Relaxed surfaces of PtHf4K4O12 (P-3m1)

Miller indices refer to the conventional cell with roughly a = 5.8 Å, c = 10.2 Å. A slab's termination, or an adsorbate's site, needn't be the most stable one. Unless it was free, the lattice is the bulk crystal's, which may come from another functional.

A (01-12) slab (24 Hf, 24 K, 72 O and 6 Pt atoms), relaxed in r2SCAN:
126
Lattice="11.4561 0 0 0 14.2219 0 0 0 26.2226" pbc="T T F"
O 5.75 6.863 7.28
O 0.026 6.063 7.503
K 3.525 5.493 7.828
K 7.886 5.416 7.943
K 11.073 0.952 8.22
Pt 0.01 4.357 8.303
K 5.556 1.363 8.4
O 11.406 9.774 8.468
O 5.721 10.035 8.491
O 9.856 12.851 8.577
O 4.158 13.017 8.581
O 1.484 3.381 8.706
Hf 11.433 7.752 8.748
O 9.973 3.436 8.785
Hf 5.72 7.993 8.759
O 1.144 13.221 8.796
K 2.859 9.721 8.977
K 8.571 9.729 9.049
O 6.931 13.418 8.963
O 7.262 3.199 9.104
O 4.209 3.406 9.089
Hf 11.376 11.682 9.277
Hf 5.669 11.867 9.308
O 4.161 7.416 9.751
O 9.944 7.412 9.812
O 1.453 7.477 9.846
O 7.23 7.452 9.834
Hf 2.761 13.215 9.967
Hf 8.558 13.213 10.055
Hf 2.932 3.198 10.422
O 2.857 0.977 10.454
Hf 8.495 3.131 10.481
O 1.538 11.439 10.549
O 8.919 0.96 10.562
O 7.295 11.521 10.622
O 4.281 11.654 10.736
K 5.712 5.093 10.779
O 10.054 11.591 10.779
O 2.734 5.122 10.872
O 8.598 5.089 10.886
Pt 2.847 7.11 11.247
K 11.438 5.065 11.272
Pt 8.598 7.1 11.272
O 2.924 9.085 11.621
O 8.627 9.092 11.674
K 5.75 9.187 11.835
K 11.447 9.161 11.864
O 7.227 2.526 12.1
O 1.444 2.587 12.133
O 4.144 2.72 12.132
Hf 2.859 10.96 12.209
O 2.713 13.231 12.174
Hf 8.599 10.982 12.295
O 8.517 13.246 12.266
O 9.901 2.667 12.377
Hf 2.818 0.99 12.637
O 4.287 6.797 12.568
O 7.208 6.83 12.647
O 10.008 6.81 12.661
O 1.479 6.864 12.692
K 0.002 12.94 12.686
K 5.746 12.953 12.666
Hf 8.648 0.985 12.766
Hf 5.673 2.476 13.456
K 2.862 4.743 13.536
O 1.385 10.818 13.531
Hf 0.046 2.47 13.586
K 8.574 4.73 13.557
O 4.312 10.872 13.562
O 7.113 10.852 13.576
O 10.033 10.886 13.654
O 4.419 0.794 13.846
Hf 5.721 6.7 13.927
O 5.803 4.437 13.956
O 0.151 4.452 14.049
Hf 0.005 6.722 14.013
O 10.176 0.741 14.09
O 1.42 0.874 14.09
O 7.093 0.934 14.123
K 2.873 8.522 14.359
K 8.57 8.495 14.388
O 5.693 8.591 14.548
O 11.396 8.597 14.602
Pt 0.017 10.572 14.976
Pt 5.722 10.582 14.95
K 2.882 12.617 14.951
O 5.722 12.594 15.337
O 4.266 6.092 15.443
O 0.13 12.56 15.351
K 8.608 12.59 15.444
O 10.039 6.028 15.486
O 7.025 6.162 15.6
Hf 5.825 0.33 15.742
O 5.401 2.5 15.661
O 1.326 6.244 15.673
Hf 11.388 0.263 15.8
O 0.007 2.484 15.768
Hf 5.762 4.47 16.167
Hf 0.103 4.467 16.256
O 1.411 10.205 16.377
O 7.09 10.231 16.389
O 4.376 10.271 16.411
O 10.159 10.266 16.472
Hf 8.651 5.816 16.915
Hf 2.944 6 16.946
O 10.111 0.055 17.134
O 7.058 0.261 17.119
K 0.005 7.961 17.245
K 5.749 7.954 17.173
O 7.389 4.264 17.26
O 4.347 0.024 17.438
O 1.721 4.461 17.426
O 1.38 0.079 17.517
Hf 8.6 9.69 17.463
Hf 2.887 9.93 17.475
O 10.162 4.665 17.642
O 4.465 4.832 17.645
O 8.599 7.647 17.732
K 8.764 2.098 17.823
O 2.915 7.908 17.755
Pt 2.854 13.326 17.919
K 3.247 2.508 18.003
K 6.434 12.267 18.28
K 10.795 12.189 18.394
O 2.838 11.62 18.72
O 8.57 10.819 18.943

A (01-12) slab (12 Hf, 12 K, 36 O and 3 Pt atoms), relaxed in r2SCAN with the first 24 atoms held:
63
Lattice="5.728 0 0 0 14.2219 0 0 0 25.9005" pbc="T T F"
K 0 5.145 10.94
O 2.864 5.131 11.012
Pt 2.864 7.111 11.334
K 0 9.077 11.728
O 2.864 9.091 11.656
O 1.516 2.612 12.185
O 4.212 2.612 12.185
Hf 2.864 10.96 12.203
O 2.864 13.239 12.156
K 0 12.901 12.62
Hf 2.864 0.98 12.688
O 1.468 6.818 12.744
O 4.26 6.818 12.744
Hf 0 2.48 13.535
O 1.396 10.865 13.478
O 4.332 10.865 13.478
K 2.864 4.781 13.603
O 1.348 0.848 14.037
O 4.38 0.848 14.037
Hf 0 6.723 14.02
O 0 4.444 14.066
K 2.864 8.606 14.494
O 0 8.592 14.566
Pt 0 10.571 14.888
O 0 6.329 7.304
Pt 0 4.589 8.216
K 2.864 5.594 8.164
O 0 9.792 8.449
K 0 1.182 8.507
Hf 0 7.774 8.729
O 1.372 13.118 8.655
O 4.357 13.118 8.655
K 2.864 9.713 9.023
O 1.344 3.438 9.126
O 4.384 3.438 9.126
Hf 0 11.729 9.22
O 1.507 7.432 9.828
O 4.221 7.432 9.828
Hf 2.864 13.215 9.957
O 2.864 1.002 10.433
Hf 2.864 3.185 10.485
O 1.487 11.509 10.594
O 4.241 11.509 10.594
O 0 12.51 15.24
K 2.864 12.652 15.514
O 1.369 6.153 15.591
O 4.359 6.153 15.591
O 0 2.483 15.703
Hf 0 0.321 15.799
Hf 0 4.451 16.259
O 1.34 10.245 16.315
O 4.388 10.245 16.315
Hf 2.864 5.884 16.979
O 1.36 0.078 17.149
O 4.368 0.078 17.149
K 0 7.942 17.304
Hf 2.864 9.775 17.446
O 1.488 4.512 17.546
O 4.24 4.512 17.546
O 2.864 7.739 17.756
K 2.864 2.114 17.919
K 0 12.189 18.327
O 2.864 10.879 18.91

A (10-11) slab (12 Hf, 12 K, 36 O and 3 Pt atoms), relaxed in r2SCAN with the first 21 atoms held:
63
Lattice="5.728 0 0 2.864 11.3331 0 0 0 28.5525" pbc="T T F"
O 2.864 2.777 12.24
K 5.728 2.705 12.251
K 5.728 11.276 12.746
O 2.864 11.204 12.757
O 5.728 8.097 13.145
K 2.864 8.647 13.305
Hf 5.728 6.049 13.879
Hf 2.864 2.897 14.184
O 1.516 4.735 14.213
O 4.212 4.735 14.213
O 1.396 1.664 14.526
O 4.332 1.664 14.526
Pt 5.728 0.238 14.729
O 4.26 10.145 14.931
O 7.196 10.145 14.931
O 4.38 7.075 15.244
O 7.076 7.075 15.244
Hf 5.728 8.913 15.274
Hf 2.864 5.76 15.578
K 5.728 3.162 16.152
O 2.864 3.712 16.312
K 2.864 4.58 7.604
O 5.728 4.83 7.674
K 5.728 2.091 8.209
O 2.864 2.058 8.297
K 5.728 10.799 8.596
O 2.864 10.007 8.765
Hf 5.728 5.091 9.518
O 4.383 6.913 9.722
O 7.073 6.913 9.722
Hf 2.864 8.28 9.654
O 1.477 3.821 9.992
O 4.251 3.821 9.992
Pt 2.864 2.4 10.188
O 1.474 0.952 10.408
O 4.254 0.952 10.408
Hf 2.864 11.071 10.786
O 4.189 9.19 10.974
O 7.267 9.19 10.974
Hf 5.728 7.853 11.123
K 2.864 5.299 11.617
O 5.728 5.88 11.887
K 2.864 0.523 16.739
O 5.728 0.518 16.781
O 5.728 8.973 17.222
K 2.864 9.128 17.205
O 2.864 5.97 17.64
K 5.728 6.481 17.779
Hf 2.864 3.834 18.327
O 1.331 2.558 18.516
O 4.397 2.558 18.516
Hf 5.728 0.64 18.749
O 4.367 10.815 19.167
O 7.089 10.815 19.167
Pt 5.728 9.343 19.275
O 4.325 7.898 19.496
O 7.131 7.898 19.496
Hf 2.864 6.669 19.564
O 1.551 4.856 19.734
O 4.177 4.856 19.734
Hf 5.728 3.511 19.812
O 5.728 1.849 20.766
K 2.864 0.97 20.908

A (20-23) slab (24 Hf, 24 K, 72 O and 6 Pt atoms), relaxed in r2SCAN:
126
Lattice="5.728 0 0 2.864 25.2348 0 0 0 26.1493" pbc="T T F"
K 2.864 12.809 7.605
O 5.728 11.706 7.762
O 2.864 15.38 7.792
K 5.728 15.482 7.82
K 2.864 17.978 7.797
K 5.728 20.909 7.787
O 5.728 18.446 7.936
O 4.413 24.818 8.011
O 7.043 24.818 8.011
O 1.381 2.545 8.139
O 4.347 2.545 8.139
Pt 5.728 3.941 8.222
O 1.411 5.437 8.155
O 4.317 5.437 8.155
Hf 2.864 6.668 8.211
Hf 2.864 1.224 8.346
O 1.542 8.524 8.301
O 4.186 8.524 8.301
O 2.864 21.683 8.279
Hf 2.864 23.743 8.271
Hf 5.728 9.896 8.421
O 4.258 13.83 9.664
O 7.198 13.83 9.664
Hf 2.864 9.32 9.809
Pt 2.864 15.319 9.756
Hf 5.728 18.094 9.802
O 1.331 10.611 9.852
O 4.397 10.611 9.852
Hf 5.728 12.59 9.88
O 4.255 16.772 9.869
O 7.201 16.772 9.869
K 5.728 6.679 9.969
K 2.864 3.912 10.133
O 5.728 4.126 10.191
O 2.864 7.105 10.211
O 2.864 23.446 10.195
O 2.864 1.148 10.272
K 5.728 1.209 10.262
O 4.385 19.894 10.301
O 7.071 19.894 10.301
Hf 2.864 21.226 10.299
K 5.728 23.762 10.371
O 2.864 9.086 11.837
O 5.728 12.402 11.84
K 2.864 12.468 11.813
O 2.864 15.304 11.835
K 5.728 15.288 11.809
K 2.864 17.917 11.81
Hf 5.728 20.552 11.919
O 4.195 21.896 11.903
O 7.262 21.896 11.903
K 5.728 9.745 12.066
Hf 5.728 3.863 12.151
O 5.728 18.443 12.197
Pt 2.864 1.15 12.297
O 1.458 2.602 12.294
O 4.27 2.602 12.294
Hf 2.864 7.013 12.283
O 4.34 24.963 12.273
O 7.116 24.963 12.273
O 1.339 5.697 12.379
O 4.389 5.697 12.379
Hf 2.864 23.68 12.394
O 1.525 7.836 13.77
O 4.203 7.836 13.77
Hf 2.864 15.088 13.756
Hf 5.728 6.52 13.866
O 1.406 10.931 13.855
O 4.322 10.931 13.855
Pt 5.728 12.383 13.852
O 4.34 13.804 13.876
O 7.116 13.804 13.876
Hf 2.864 9.67 13.998
O 5.728 20.325 13.953
K 2.864 3.788 14.083
O 4.195 16.871 14.246
O 7.262 16.871 14.246
Hf 5.728 18.215 14.23
O 2.864 1.13 14.309
K 5.728 1.065 14.336
O 5.728 4.446 14.312
K 2.864 20.851 14.339
O 2.864 23.464 14.315
K 5.728 23.48 14.341
K 5.728 15.006 15.778
Hf 2.864 17.541 15.85
O 4.385 18.873 15.848
O 7.071 18.873 15.848
O 5.728 6.428 15.939
K 2.864 12.324 15.887
O 5.728 12.385 15.878
O 2.864 9.407 15.958
K 5.728 9.621 16.016
O 2.864 15.321 15.954
K 2.864 6.854 16.18
Hf 2.864 0.943 16.269
O 1.533 2.922 16.297
O 4.195 2.922 16.297
Hf 5.728 4.213 16.34
Hf 5.728 20.673 16.348
O 4.255 21.995 16.28
O 7.201 21.995 16.28
Pt 2.864 23.449 16.393
O 4.258 24.938 16.486
O 7.198 24.938 16.486
Hf 2.864 3.636 17.729
O 1.322 5.009 17.848
O 4.406 5.009 17.848
Hf 5.728 12.309 17.803
Hf 5.728 6.865 17.938
Pt 2.864 9.591 17.927
Hf 2.864 15.025 17.878
O 2.864 17.085 17.87
O 1.453 8.096 17.995
O 4.275 8.096 17.995
O 1.483 10.988 18.011
O 4.246 10.988 18.011
O 4.413 13.95 18.138
O 7.043 13.95 18.138
O 5.728 20.322 18.214
K 5.728 23.286 18.329
O 2.864 1.827 18.387
K 5.728 17.859 18.363
K 2.864 20.79 18.352
O 2.864 23.388 18.357
K 5.728 0.724 18.545

A (11-22) slab (20 Hf, 20 K, 60 O and 5 Pt atoms), relaxed in r2SCAN with the first 45 atoms held:
105
Lattice="9.9212 0 0 0 11.6894 0 0 0 29.4415" pbc="T T F"
Hf 8.268 4.461 12.106
Pt 0 10.517 12.224
Hf 1.654 4.883 12.343
O 2.432 2.898 12.773
K 3.307 11.505 12.78
O 8.309 11.557 12.809
O 7.393 2.815 12.919
O 9.824 5.786 12.85
O 4.155 8.757 12.919
O 9.115 8.792 12.856
K 4.961 6.279 13.127
Hf 6.614 0.703 13.278
Hf 8.268 7.238 13.666
K 0 1.662 13.818
O 7.489 5.126 14.026
O 0.806 10.873 14.026
O 5.057 2.155 14.095
O 6.572 8.073 14.136
O 5.767 10.838 14.089
O 2.529 5.043 14.172
K 1.654 8.125 14.165
Hf 3.307 3.058 14.602
Pt 4.961 9.113 14.721
Hf 6.614 3.48 14.839
O 7.393 1.494 15.27
O 4.864 4.383 15.347
K 8.268 10.102 15.276
O 3.349 10.154 15.306
O 2.432 1.412 15.416
O 4.155 7.389 15.353
O 9.115 7.354 15.416
K 0 4.875 15.624
Hf 1.654 10.989 15.775
Hf 3.307 5.834 16.163
K 4.961 0.259 16.314
O 2.529 3.722 16.522
O 5.767 9.47 16.523
O 0.097 0.751 16.591
O 1.612 6.669 16.632
O 0.806 9.435 16.585
O 7.489 3.64 16.668
K 6.614 6.722 16.662
Hf 8.268 1.655 17.099
Pt 0 7.71 17.217
Hf 1.654 2.076 17.336
O 8.802 10.43 7.559
K 0.246 4.444 8.229
K 1.257 11.135 8.508
O 2.007 6.448 8.612
O 7.674 7.557 8.94
Hf 7.917 9.596 8.929
O 5.133 5.176 8.962
O 0.776 2.103 9.101
O 6.262 10.469 9.54
O 3.531 9.855 9.606
Hf 3.367 5.801 9.69
Hf 6.569 6.248 9.899
K 8.376 1.12 10.109
K 5.248 2.845 10.117
O 7.566 4.461 10.235
Pt 4.664 11.292 10.16
O 9.093 10.081 10.428
O 3.303 0.903 10.457
O 2.587 4.133 10.521
O 4.793 7.267 10.47
K 0.087 7.486 10.45
Hf 1.645 2.137 10.762
Hf 3.278 8.566 11.217
O 5.875 0.698 11.406
O 2.467 6.621 11.517
O 0.786 0.518 11.566
O 0.137 3.54 11.659
O 1.598 9.475 11.663
O 7.374 6.487 11.785
K 6.685 9.418 11.898
K 3.236 8.809 17.543
O 2.547 0.05 17.656
O 9.784 2.997 17.783
O 8.324 8.752 17.779
O 9.135 6.02 17.876
O 7.454 11.606 17.925
O 4.046 5.839 18.036
Hf 6.643 9.661 18.224
Hf 8.276 4.401 18.68
O 7.334 2.405 18.92
O 6.619 5.635 18.984
O 0.829 8.146 19.014
K 9.835 10.741 18.991
O 5.128 10.959 18.972
O 2.355 2.076 19.207
K 4.674 3.693 19.325
K 1.546 5.418 19.333
Pt 5.257 6.935 19.282
Hf 3.353 0.289 19.543
Hf 6.554 0.736 19.752
O 6.391 8.372 19.835
O 3.659 7.758 19.901
O 9.145 4.435 20.34
O 4.788 1.362 20.479
Hf 2.004 8.631 20.512
O 2.248 10.67 20.502
O 7.914 0.089 20.829
K 8.664 7.092 20.934
K 9.675 2.094 21.213
O 1.119 7.797 21.882
